Relaxed surfaces of Y5In3 (P63/mcm)

Miller indices refer to the conventional cell with roughly a = 9.1 Å, c = 6.7 Å. A slab's termination, or an adsorbate's site, needn't be the most stable one. Unless it was free, the lattice is the bulk crystal's, which may come from another functional.

A (11-22) slab (24 In and 40 Y atoms), relaxed in r2SCAN+rVV10 with the first 32 atoms held:
64
Lattice="11.1744 0 0 0 15.6335 0 0 0 24.89" pbc="T T F"
In 4.134 7.817 10.311
Y 9.57 5.948 10.42
Y 9.57 9.686 10.42
In 3.393 3.135 10.852
In 3.393 12.498 10.852
Y 3.112 0 11.057
Y 0.238 2.606 11.115
Y 5.826 5.211 11.115
Y 5.826 10.422 11.115
Y 0.238 13.028 11.115
Y 8.54 0 11.173
In 8.259 3.135 11.378
In 8.259 12.498 11.378
Y 2.081 5.948 11.809
Y 2.081 9.686 11.809
In 7.518 7.817 11.919
In 0.488 0 12.971
Y 5.925 1.869 13.081
Y 5.925 13.765 13.081
In 10.922 4.681 13.512
In 10.922 10.952 13.512
Y 10.641 7.817 13.717
Y 2.18 2.606 13.775
Y 7.768 5.211 13.775
Y 4.894 7.817 13.833
Y 7.768 10.422 13.775
Y 2.18 13.028 13.775
In 4.613 4.681 14.038
In 4.613 10.952 14.038
Y 9.61 1.869 14.469
Y 9.61 13.765 14.469
In 3.872 0 14.579
In 8.181 0 8.023
Y 2.214 1.903 8.136
Y 2.214 13.73 8.136
Y 9.485 2.791 8.304
Y 9.485 12.842 8.304
In 7.082 4.69 8.367
In 7.082 10.944 8.367
Y 3.878 5.274 8.488
Y 3.878 10.36 8.488
Y 6.995 7.817 8.701
In 0.861 4.682 8.753
Y 1.004 7.817 8.819
In 0.861 10.952 8.753
In 11.1 0 9.023
Y 5.889 1.858 9.322
Y 5.889 13.775 9.322
Y 2.117 5.958 15.568
Y 2.117 9.675 15.568
In 8.081 7.817 15.867
Y 7.001 0 16.071
In 7.145 3.135 16.137
In 7.145 12.499 16.137
Y 1.011 0 16.189
Y 4.128 2.543 16.402
Y 4.128 13.091 16.402
In 0.924 3.127 16.523
In 0.924 12.507 16.523
Y 9.695 5.025 16.586
Y 9.695 10.608 16.586
Y 5.792 5.913 16.754
Y 5.792 9.72 16.754
In 10.999 7.817 16.867

A (10-10) slab (12 In and 20 Y atoms), relaxed in r2SCAN+rVV10 with the first 12 atoms held:
32
Lattice="6.5878 0 0 0 9.026 0 0 0 29.0646" pbc="T T F"
Y 4.941 3.434 11.729
Y 1.647 5.592 11.729
In 4.941 0.893 13.598
Y 1.647 2.355 13.598
Y 4.941 6.671 13.598
In 1.647 8.133 13.598
Y 4.941 3.434 15.467
Y 1.647 5.592 15.467
Y 0 0 16.203
Y 3.294 0 16.203
In 1.647 2.703 16.733
In 4.941 6.323 16.733
Y 1.647 1.162 7.935
Y 4.941 7.864 7.935
Y 0 4.513 8.562
Y 3.294 4.513 8.562
In 4.941 1.795 8.697
In 1.647 7.231 8.697
In 1.647 2.739 10.561
In 4.941 6.287 10.561
Y 0 0 10.948
Y 3.294 0 10.948
In 4.941 1.79 18.406
In 1.647 7.236 18.406
Y 0 4.513 18.83
Y 3.294 4.513 18.83
Y 1.647 1.118 19.422
Y 4.941 7.908 19.422
Y 4.941 2.53 21.373
Y 1.647 6.496 21.373
In 1.647 3.347 21.454
In 4.941 5.679 21.454

A (21-31) slab (24 In and 40 Y atoms), relaxed in r2SCAN+rVV10 with the first 28 atoms held:
64
Lattice="11.1744 0 0 4.1222 15.4296 0 0 0 25.2684" pbc="T T F"
Y 3.983 7.23 10.671
Y 9.709 14.11 10.837
In 5.334 10.537 11.146
Y 11.274 0.749 11.198
In 12.863 13.614 11.16
Y 12.344 4.538 11.257
Y 6.598 4.638 11.316
Y 7.668 8.427 11.375
In 10.201 10.991 11.412
In 6.555 14.068 11.427
Y 13.355 10.496 11.736
Y 3.784 1.946 11.901
Y 7.529 0.974 12.185
In 9.721 6.188 12.227
In 13.105 7.575 13.042
Y 4.122 12.79 13.083
Y 7.867 11.818 13.367
Y 9.471 3.268 13.533
In 9.218 15.125 13.841
In 1.451 2.773 13.856
Y 3.983 5.336 13.894
Y 5.053 9.126 13.953
Y 10.482 9.226 14.011
In 9.962 0.149 14.108
In 6.317 3.226 14.123
Y 11.552 13.015 14.07
Y 6.064 15.083 14.431
Y 7.668 6.533 14.597
In 9.753 14.251 7.765
Y 7.472 3.449 7.865
Y 11.358 2.832 8.196
Y 5.971 9.203 8.307
In 12.505 5.806 8.469
Y 8.524 0.073 8.732
In 6.241 6.162 8.663
In 9.209 9.36 8.719
Y 11.537 11.699 8.666
Y 2.833 0.176 8.815
In 2.965 9.78 8.828
Y 3.849 4.016 8.914
Y 9.337 6.068 9.031
Y 4.123 12.848 9.304
In 5.706 1.522 9.434
Y 7.747 11.986 9.384
Y 11.587 8.144 10.343
In 9.279 3.066 10.37
Y 11.239 5.62 14.925
In 13.547 10.698 14.899
In 5.945 12.242 15.834
Y 3.904 1.777 15.884
Y 7.529 0.915 15.964
Y 2.315 7.696 16.238
In 8.686 3.983 16.441
Y 7.802 9.747 16.355
In 2.442 4.403 16.55
Y 8.819 13.588 16.453
Y 14.302 13.69 16.536
Y 11.288 2.065 16.602
In 5.41 7.601 16.605
In 10.321 7.958 16.799
Y 5.68 4.56 16.962
Y 11.468 10.932 17.072
Y 4.18 10.315 17.404
In 6.02 14.942 17.503

A (10-12) slab (24 In and 40 Y atoms), relaxed in r2SCAN+rVV10 with the first 28 atoms held:
64
Lattice="9.026 0 0 0 16.9649 0 0 0 26.8412" pbc="T T F"
Y 1.079 6.199 11.177
Y 3.434 14.681 11.177
Y 4.513 1.436 11.397
Y 0 9.919 11.397
In 3.62 4.477 11.903
Y 6.868 4.477 11.903
In 0.893 12.959 11.903
Y 6.671 12.959 11.903
Y 4.513 7.517 12.409
Y 0 16 12.409
Y 1.079 2.755 12.629
Y 3.434 11.237 12.629
In 7.216 1.587 13.12
In 6.323 10.07 13.12
In 2.703 0.163 13.721
In 1.81 8.645 13.721
Y 7.947 7.478 14.213
Y 5.592 15.961 14.213
Y 4.513 2.715 14.432
Y 0 11.198 14.432
Y 2.158 5.756 14.938
In 5.406 5.756 14.938
Y 2.355 14.238 14.938
In 8.133 14.238 14.938
Y 0 0.314 15.444
Y 4.513 8.797 15.444
Y 7.947 4.034 15.664
Y 5.592 12.516 15.664
In 1.751 6.338 7.99
In 2.762 14.82 7.99
Y 4.682 0.221 8.231
Y 8.857 8.703 8.231
Y 8.071 4.94 8.492
Y 5.469 13.423 8.492
In 5.554 3.16 8.851
In 7.985 11.642 8.851
Y 2.353 3.33 9.11
Y 2.16 11.813 9.11
Y 4.586 6.115 9.261
Y 8.953 14.598 9.261
In 1.85 0.253 9.806
In 2.663 8.735 9.806
Y 7.963 1.477 9.886
Y 5.576 9.959 9.886
In 7.194 7.309 10.511
In 6.345 15.792 10.511
In 1.832 2.924 16.331
In 2.681 11.406 16.331
Y 3.45 0.273 16.955
In 6.363 1.497 17.036
Y 1.063 8.756 16.955
In 7.176 9.98 17.036
Y 4.44 4.117 17.58
Y 0.073 12.6 17.58
Y 6.673 6.902 17.731
Y 6.866 15.385 17.731
In 3.472 7.073 17.99
In 1.041 15.555 17.99
Y 0.955 5.292 18.349
Y 3.558 13.775 18.349
Y 0.169 1.529 18.61
Y 4.344 10.012 18.61
In 7.275 3.895 18.851
In 6.264 12.377 18.851

A (11-21) slab (18 In and 30 Y atoms), relaxed in r2SCAN+rVV10 with the first 16 atoms held:
48
Lattice="11.1744 0 0 0.2384 11.1719 0 0 0 25.498" pbc="T T F"
Y 4.023 3.938 11.373
In 6.076 1.56 11.66
In 1.689 6.041 11.66
In 6.555 6.417 12.028
Y 9.709 5.858 12.223
Y 6.064 9.582 12.223
In 9.218 9.024 12.417
In 9.459 2.709 12.785
In 2.91 9.399 12.785
Y 0.338 0.331 13.072
Y 4.023 1.323 14.044
Y 1.408 3.994 14.044
Y 7.768 0.311 14.084
Y 6.836 4.077 14.125
Y 4.222 6.748 14.125
Y 0.477 7.759 14.084
Y 0.755 0.74 7.916
In 9.363 2.611 8.293
In 2.81 9.306 8.293
Y 5.894 1.872 8.438
In 2.936 2.874 8.446
Y 1.997 5.852 8.438
In 5.13 5.021 8.602
In 10.153 5.602 9.106
In 5.818 10.031 9.106
Y 7.843 7.678 9.489
Y 8.75 0.334 10.36
Y 7.61 4.009 10.404
Y 4.171 7.523 10.404
Y 0.521 8.741 10.36
Y 3.038 0.389 10.531
Y 0.454 3.029 10.531
Y 7.83 7.665 14.985
In 9.888 5.293 15.323
In 5.503 9.773 15.323
In 10.311 10.094 15.718
Y 9.891 2.13 15.925
Y 2.34 9.843 15.925
In 1.886 1.846 16.355
In 6.751 2.146 16.649
Y 4.23 4.141 16.575
In 2.289 6.704 16.649
Y 7.822 5.026 17.528
Y 10.483 7.622 17.519
Y 5.192 7.713 17.528
Y 7.844 10.318 17.519
Y 4.395 0.525 17.653
Y 0.619 4.383 17.653

A (22-41) slab (30 In and 50 Y atoms), relaxed in r2SCAN+rVV10 with the first 30 atoms held:
80
Lattice="15.6335 0 0 7.8168 13.927 0 0 0 25.9737" pbc="T T F"
In 15.634 6.039 11.163
Y 9.686 12.91 11.432
Y 21.581 12.91 11.432
Y 15.634 2.449 11.479
In 3.135 2.336 11.808
In 12.498 2.336 11.808
Y 13.028 11.002 11.919
Y 18.239 11.002 11.919
In 4.681 5.741 12.031
In 10.952 5.741 12.031
Y 7.817 5.629 12.36
Y 5.948 9.094 12.407
Y 9.686 9.094 12.407
In 7.817 2.039 12.676
Y 5.211 0.191 12.987
Y 10.422 0.191 12.987
In 15.634 12.271 13.298
Y 13.765 5.215 13.567
Y 17.502 5.215 13.567
Y 15.634 8.681 13.614
In 12.498 8.568 13.943
In 18.769 8.568 13.943
Y 5.211 3.307 14.054
Y 10.422 3.307 14.054
In 10.952 11.974 14.166
In 20.315 11.974 14.166
Y 1.869 1.4 14.541
Y 13.765 1.4 14.541
Y 7.817 11.861 14.495
In 7.817 8.271 14.811
In 12.463 7.632 7.952
In 18.837 7.754 8.002
Y 10.446 12.27 7.969
Y 15.648 7.307 8.268
Y 13.701 10.57 8.371
Y 17.643 10.7 8.38
In 15.623 3.875 8.601
Y 13.236 1.49 8.877
Y 2.42 1.638 8.904
In 7.877 13.54 8.972
Y 9.726 6.805 9.458
Y 5.91 6.875 9.475
In 10.898 9.771 9.609
Y 7.789 10.301 9.573
Y 12.896 4.843 9.703
Y 18.353 4.9 9.714
In 20.333 9.871 9.68
In 12.601 13.57 9.729
In 18.696 13.509 9.828
Y 5.869 2.918 10.375
Y 9.775 2.893 10.359
Y 15.631 13.304 10.358
In 15.644 9.833 10.531
Y 13.11 7.852 11.009
Y 18.131 7.853 11.045
Y 5.32 6.457 14.929
Y 10.34 6.458 14.965
In 7.806 4.476 15.443
Y 7.82 1.006 15.616
Y 13.675 11.416 15.615
Y 17.582 11.391 15.598
In 4.755 0.8 16.146
In 10.849 0.74 16.244
In 3.118 4.438 16.294
Y 20.731 9.409 16.259
Y 10.554 9.466 16.271
Y 15.661 4.009 16.401
In 12.552 4.539 16.365
Y 17.54 7.435 16.499
Y 13.724 7.504 16.516
In 15.573 0.77 17.002
Y 21.031 12.672 17.069
Y 10.214 12.819 17.097
In 7.827 10.435 17.373
Y 5.807 3.61 17.593
Y 9.75 3.739 17.603
Y 7.802 7.002 17.706
Y 13.005 2.04 18.005
In 4.614 6.556 17.971
In 10.988 6.678 18.022

A (20-21) slab (24 In and 40 Y atoms), relaxed in r2SCAN+rVV10 with the first 22 atoms held:
64
Lattice="9.026 0 0 4.513 15.3198 0 0 0 28.3943" pbc="T T F"
Y 3.434 4.047 11.75
Y 9.026 5.84 11.956
In 2.703 7.526 12.341
In 10.836 11.148 12.692
Y 4.513 12.835 13.077
Y 10.105 14.627 13.283
Y 6.671 3.094 13.357
In 9.919 3.094 13.357
Y 5.592 6.88 13.43
Y 9.026 8.672 13.637
In 6.323 10.359 14.022
In 7.216 13.981 14.373
Y 9.026 0.348 14.757
Y 3.434 2.14 14.964
Y 2.355 5.927 15.037
In 8.133 5.927 15.037
Y 3.434 9.713 15.111
Y 9.026 11.505 15.318
In 11.729 13.192 15.702
In 6.323 1.494 16.053
Y 9.026 3.181 16.438
Y 5.592 4.973 16.645
In 7.17 2.943 7.929
Y 4.286 4.143 8.164
Y 7.91 6.05 8.439
Y 6.929 10.241 8.58
In 3.762 10.424 8.572
Y 8.832 0.111 8.681
Y 8.085 13.976 8.721
In 2.674 1.608 8.933
In 1.913 5.895 9.492
Y 4.685 7.32 9.583
In 5.435 12.709 9.872
Y 10.212 9.15 10.024
Y 11.179 12.769 10.114
Y 5.559 1.271 10.193
Y 9.268 3.024 10.251
In 6.307 4.58 10.601
In 7.312 8.399 10.969
Y 4.563 9.946 11.531
Y 7.964 11.829 11.638
Y 2.311 0.262 11.715
In 8.126 0.327 11.708
In 9.926 8.693 16.687
Y 6.715 8.758 16.68
Y 5.575 12.511 16.757
Y 8.976 14.394 16.863
In 1.714 0.622 17.426
In 2.719 4.44 17.793
Y 8.784 5.997 18.143
Y 3.467 7.749 18.202
Y 11.386 11.571 18.281
Y 12.353 15.19 18.37
In 8.104 11.631 18.523
Y 4.341 1.7 18.812
In 7.113 3.126 18.902
In 6.352 7.412 19.462
Y 9.22 8.909 19.713
Y 5.454 10.364 19.673
In 9.778 13.916 19.822
Y 6.61 14.099 19.815
Y 1.116 2.97 19.956
Y 4.74 4.877 20.23
In 1.856 6.077 20.466

A (21-32) slab (30 In and 50 Y atoms), relaxed in r2SCAN+rVV10 with the first 28 atoms held:
80
Lattice="11.1744 0 0 3.4069 18.9121 0 0 0 25.5637" pbc="T T F"
Y 7.191 2.556 11.06
In 9.244 4.944 11.247
In 12.148 8.729 11.235
Y 6.953 16.599 11.156
Y 8.994 8.143 11.316
Y 10.698 17.599 11.316
Y 10.936 2.338 12.049
Y 12.639 11.794 12.049
In 9.485 11.208 12.129
In 12.389 14.992 12.117
Y 3.506 3.337 12.208
Y 3.268 17.38 12.304
In 4.619 11.504 12.564
Y 6.121 5.956 12.734
Y 11.867 6.021 12.83
In 2.195 0.474 12.999
Y 6.953 13.509 13.26
In 8.503 0.77 13.434
Y 3.307 8.64 13.356
In 9.006 15.897 13.447
Y 5.349 0.184 13.515
Y 7.052 9.64 13.515
Y 8.994 3.835 14.248
Y 10.698 13.291 14.248
In 5.84 3.249 14.329
In 8.744 7.034 14.317
Y 3.268 14.291 14.407
Y 10.797 9.422 14.503
Y 5.248 8.727 7.683
Y 7.244 18.106 7.783
In 1.963 8.545 7.961
In 4.777 12.136 8.072
Y 7.11 0.507 8.176
Y 7.008 14.477 8.222
In 8.262 8.516 8.32
In 9.594 16.351 8.553
Y 9.86 3.07 8.692
Y 4.39 3.186 8.67
Y 10.706 10.489 8.986
In 4.785 16.65 8.959
Y 7.045 5.667 9.144
Y 10.961 6.631 9.089
In 12.922 12.846 9.109
Y 12.821 16.048 9.071
Y 1.662 0.766 9.83
In 1.498 3.983 9.802
In 9.643 0.281 9.925
Y 3.48 10.205 10.038
Y 3.455 6.445 10.149
Y 7.063 11.285 10.059
In 4.81 0.633 10.403
Y 9.814 13.926 10.583
In 5.918 8.326 10.711
Y 4.334 14.018 10.694
In 0.896 3.652 14.852
Y 5.886 16.872 14.87
Y 11.582 16.964 14.98
In 13.178 11.345 15.161
Y 3.359 5.532 15.415
Y 10.925 0.693 15.505
Y 3.334 1.772 15.525
In 8.345 11.696 15.639
Y 5.152 11.212 15.734
In 5.316 7.994 15.762
Y 10.943 6.311 16.42
Y 7.027 5.347 16.474
Y 8.574 14.842 16.493
In 8.473 18.044 16.455
Y 7.282 1.489 16.578
In 5.435 14.24 16.604
Y 2.423 8.792 16.894
Y 8.128 8.907 16.871
In 11.801 14.539 17.011
In 9.726 3.462 17.244
Y 3.213 16.413 17.342
Y 10.878 11.471 17.387
In 5.444 18.754 17.492
In 4.851 3.433 17.603
Y 2.976 12.784 17.781
Y 1.566 3.25 17.881
